Relaxed structures from a DFT study of Ga on Si's site next to interstitial H in SiGe (F-43m); an ordered alloy

They can include metastable forms, forms that only their symmetry keeps from distorting, and reference structures, such as a clean host or a free molecule. Many lattices were held, and may come from another functional. Learned potentials proposed many of the starting structures, and made any amorphous part.

A supercell with the defect (1 Ga, 32 Ge, 1 H and 31 Si atoms), relaxed in r2SCAN:
65
Lattice="-0.0001 0 -11.0936 11.0935 0 0.0001 0 -11.0935 0" pbc="T T T"
Ge 5.546 -11.092 -11.084
Ge 11.085 -5.53 -11.077
H 3.612 -7.954 -10.256
Si 1.317 -9.773 -9.699
Si 6.94 -9.705 -9.699
Si 9.699 -6.929 -9.708
Si 1.376 -4.137 -9.697
Si 6.948 -4.139 -9.726
Si 4.159 -1.389 -9.708
Si 9.691 -1.395 -9.701
Ga 4.404 -6.676 -9.463
Ge 2.783 -11.092 -8.32
Ge 11.087 -8.313 -8.322
Ge 2.714 -5.492 -8.269
Ge 8.316 -5.54 -8.32
Ge 5.545 -2.779 -8.322
Ge 11.085 -2.759 -8.318
Ge 8.319 -0.003 -8.325
Ge 5.62 -8.357 -8.247
Si 4.168 -9.705 -6.927
Si 9.702 -9.705 -6.937
Si 1.372 -6.928 -6.924
Si 6.969 -6.937 -6.898
Si 9.706 -4.155 -6.935
Si 4.141 -4.139 -6.918
Si 1.386 -1.38 -6.933
Si 6.929 -1.385 -6.938
Ge 2.773 -8.316 -5.552
Ge 5.547 -5.54 -5.55
Ge 11.09 -11.089 -5.549
Ge 8.342 -8.322 -5.524
Ge 11.084 -5.55 -5.542
Ge 2.773 -2.763 -5.539
Ge 8.318 -2.771 -5.549
Ge 5.542 -0.003 -5.548
Si 1.386 -9.702 -4.166
Si 6.93 -9.705 -4.165
Si 4.159 -6.929 -4.168
Si 9.712 -6.931 -4.155
Si 1.383 -4.158 -4.165
Si 6.932 -4.155 -4.161
Si 4.166 -1.395 -4.176
Si 9.704 -1.384 -4.163
Ge 8.318 -11.089 -2.777
Ge 5.545 -8.313 -2.78
Ge 11.092 -8.317 -2.775
Ge 2.79 -5.53 -2.781
Ge 8.325 -5.55 -2.783
Ge 5.548 -2.759 -2.782
Ge 11.089 -2.778 -2.777
Ge 2.764 -0.039 -2.814
Si 4.168 -9.773 -1.456
Si 9.701 -9.702 -1.388
Si 1.362 -6.886 -1.412
Si 6.943 -6.928 -1.401
Si 9.702 -4.158 -1.391
Si 4.17 -4.137 -1.398
Si 1.382 -1.396 -1.392
Si 6.934 -1.38 -1.387
Ge 2.574 -8.532 -0.2
Ge 5.598 -5.492 -0.059
Ge 8.315 -8.316 0
Ge 2.774 -2.773 0.001
Ge 8.328 -2.763 0
Ge 11.053 -0.039 -0.009

A supercell with the defect (1 Ga, 32 Ge, 1 H and 31 Si atoms), relaxed in HSE06:
65
Lattice="-0.0001 0 -11.0936 11.0935 0 0.0001 0 -11.0935 0" pbc="T T T"
Ge 5.546 -11.092 -11.085
Ge 11.085 -5.531 -11.077
H 3.634 -7.996 -10.239
Si 1.316 -9.773 -9.701
Si 6.939 -9.704 -9.7
Si 9.698 -6.929 -9.708
Si 1.371 -4.133 -9.699
Si 6.948 -4.138 -9.727
Si 4.158 -1.388 -9.708
Si 9.689 -1.393 -9.701
Ga 4.401 -6.667 -9.467
Ge 2.782 -11.092 -8.32
Ge 11.086 -8.315 -8.322
Ge 2.706 -5.487 -8.266
Ge 8.316 -5.54 -8.32
Ge 5.544 -2.779 -8.322
Ge 11.083 -2.757 -8.318
Ge 8.317 -0.003 -8.324
Ge 5.621 -8.355 -8.245
Si 4.167 -9.704 -6.928
Si 9.701 -9.705 -6.937
Si 1.369 -6.928 -6.923
Si 6.97 -6.936 -6.896
Si 9.705 -4.155 -6.936
Si 4.139 -4.138 -6.919
Si 1.386 -1.379 -6.933
Si 6.928 -1.385 -6.939
Ge 2.773 -8.316 -5.551
Ge 5.546 -5.54 -5.551
Ge 11.09 -11.088 -5.548
Ge 8.344 -8.322 -5.523
Ge 11.083 -5.55 -5.541
Ge 2.773 -2.763 -5.538
Ge 8.318 -2.771 -5.549
Ge 5.542 -0.003 -5.549
Si 1.385 -9.701 -4.167
Si 6.93 -9.705 -4.166
Si 4.159 -6.929 -4.169
Si 9.714 -6.931 -4.153
Si 1.382 -4.158 -4.166
Si 6.931 -4.155 -4.162
Si 4.166 -1.394 -4.178
Si 9.703 -1.384 -4.163
Ge 8.318 -11.088 -2.777
Ge 0.001 -8.316 -2.772
Ge 5.545 -8.315 -2.781
Ge 8.326 -5.55 -2.783
Ge 2.79 -5.531 -2.781
Ge 5.549 -2.757 -2.783
Ge 11.089 -2.778 -2.777
Ge 2.763 -0.039 -2.815
Si 4.166 -9.774 -1.458
Si 9.7 -9.701 -1.388
Si 1.365 -6.885 -1.408
Si 6.944 -6.928 -1.404
Si 9.701 -4.158 -1.391
Si 4.168 -4.132 -1.402
Si 1.381 -1.395 -1.392
Si 6.934 -1.379 -1.387
Ge 2.582 -8.529 -0.192
Ge 5.602 -5.486 -0.068
Ge 8.315 -8.316 0
Ge 2.774 -2.773 0
Ge 8.329 -2.763 0
Ge 11.052 -0.039 -0.01

A supercell with the defect (1 Ga, 32 Ge, 1 H and 31 Si atoms), relaxed in PBEsol:
65
Lattice="-0.0001 0 -11.0936 11.0935 0 0.0001 0 -11.0935 0" pbc="T T T"
Ge 5.545 -11.089 -11.085
Ge 11.083 -5.525 -11.075
H 3.681 -8.069 -10.187
Si 1.313 -9.773 -9.701
Si 6.938 -9.701 -9.7
Si 9.697 -6.928 -9.708
Si 1.371 -4.13 -9.698
Si 6.941 -4.142 -9.73
Si 4.158 -1.387 -9.709
Si 9.687 -1.395 -9.701
Ga 4.388 -6.678 -9.479
Ge 2.782 -11.089 -8.322
Ge 11.085 -8.314 -8.322
Ge 2.705 -5.494 -8.275
Ge 8.315 -5.537 -8.323
Ge 5.543 -2.78 -8.324
Ge 11.084 -2.754 -8.317
Ge 8.316 -0.002 -8.326
Ge 5.62 -8.348 -8.247
Si 4.167 -9.701 -6.929
Si 9.7 -9.705 -6.939
Si 1.368 -6.928 -6.924
Si 6.971 -6.93 -6.896
Si 9.705 -4.153 -6.937
Si 4.137 -4.142 -6.925
Si 1.386 -1.376 -6.932
Si 6.927 -1.385 -6.94
Ge 2.772 -8.315 -5.552
Ge 5.544 -5.537 -5.552
Ge 8.317 -2.769 -5.55
Ge 5.541 -0.002 -5.551
Ge 11.089 -11.085 -5.547
Ge 8.343 -8.322 -5.524
Ge 11.081 -5.549 -5.542
Ge 2.772 -2.765 -5.542
Si 1.385 -9.698 -4.165
Si 6.928 -9.705 -4.167
Si 4.159 -6.928 -4.17
Si 9.715 -6.932 -4.152
Si 1.38 -4.157 -4.167
Si 6.93 -4.153 -4.162
Si 4.166 -1.395 -4.18
Si 9.703 -1.383 -4.164
Ge 8.319 -11.085 -2.778
Ge 0.009 -8.312 -2.765
Ge 5.545 -8.314 -2.782
Ge 2.792 -5.525 -2.784
Ge 8.325 -5.549 -2.786
Ge 5.55 -2.754 -2.783
Ge 11.089 -2.776 -2.778
Ge 2.763 -0.039 -2.818
Si 4.166 -9.773 -1.46
Si 9.702 -9.698 -1.389
Si 1.373 -6.875 -1.4
Si 6.943 -6.928 -1.406
Si 9.7 -4.157 -1.393
Si 4.169 -4.13 -1.402
Si 1.381 -1.394 -1.393
Si 6.935 -1.376 -1.387
Ge 2.589 -8.523 -0.184
Ge 5.592 -5.494 -0.068
Ge 8.315 -8.315 -0.001
Ge 2.773 -2.771 0
Ge 8.325 -2.765 -0.001
Ge 11.049 -0.039 -0.011

A supercell with the defect (1 Ga, 32 Ge, 1 H and 31 Si atoms), relaxed in RPBE:
65
Lattice="-0.0001 0 -11.0936 11.0935 0 0.0001 0 -11.0935 0" pbc="T T T"
Ge 5.546 -11.09 -11.086
Ge 11.083 -5.527 -11.075
H 3.666 -8.047 -10.201
Si 1.314 -9.774 -9.7
Si 6.939 -9.704 -9.7
Si 9.697 -6.929 -9.707
Si 1.369 -4.128 -9.7
Si 6.943 -4.142 -9.731
Si 4.158 -1.387 -9.708
Si 9.687 -1.394 -9.701
Ga 4.395 -6.67 -9.472
Ge 2.781 -11.09 -8.321
Ge 11.085 -8.314 -8.322
Ge 2.697 -5.489 -8.27
Ge 8.314 -5.538 -8.323
Ge 5.543 -2.781 -8.324
Ge 11.083 -2.754 -8.316
Ge 8.316 -0.003 -8.325
Ge 5.624 -8.356 -8.243
Si 4.166 -9.704 -6.928
Si 9.7 -9.706 -6.938
Si 1.366 -6.93 -6.922
Si 6.972 -6.934 -6.895
Si 9.704 -4.154 -6.937
Si 4.136 -4.142 -6.923
Si 1.386 -1.377 -6.932
Si 6.927 -1.386 -6.94
Ge 2.773 -8.315 -5.552
Ge 5.544 -5.538 -5.553
Ge 8.317 -2.77 -5.55
Ge 5.542 -0.003 -5.551
Ge 11.089 -11.086 -5.548
Ge 8.345 -8.322 -5.522
Ge 11.081 -5.549 -5.542
Ge 2.772 -2.764 -5.54
Si 1.385 -9.699 -4.165
Si 6.929 -9.706 -4.167
Si 4.16 -6.929 -4.17
Si 9.717 -6.932 -4.15
Si 1.381 -4.158 -4.167
Si 6.93 -4.154 -4.163
Si 4.166 -1.394 -4.18
Si 9.703 -1.383 -4.164
Ge 8.319 -11.086 -2.778
Ge 0.009 -8.312 -2.765
Ge 5.545 -8.314 -2.782
Ge 2.791 -5.527 -2.784
Ge 8.325 -5.549 -2.786
Ge 5.551 -2.754 -2.784
Ge 11.089 -2.777 -2.778
Ge 2.762 -0.039 -2.818
Si 4.167 -9.774 -1.46
Si 9.702 -9.699 -1.389
Si 1.374 -6.877 -1.399
Si 6.945 -6.93 -1.407
Si 9.7 -4.158 -1.393
Si 4.167 -4.128 -1.405
Si 1.381 -1.394 -1.393
Si 6.935 -1.377 -1.387
Ge 2.588 -8.526 -0.185
Ge 5.597 -5.489 -0.077
Ge 8.315 -8.315 -0.001
Ge 2.773 -2.771 0
Ge 8.327 -2.764 -0.001
Ge 11.049 -0.039 -0.011
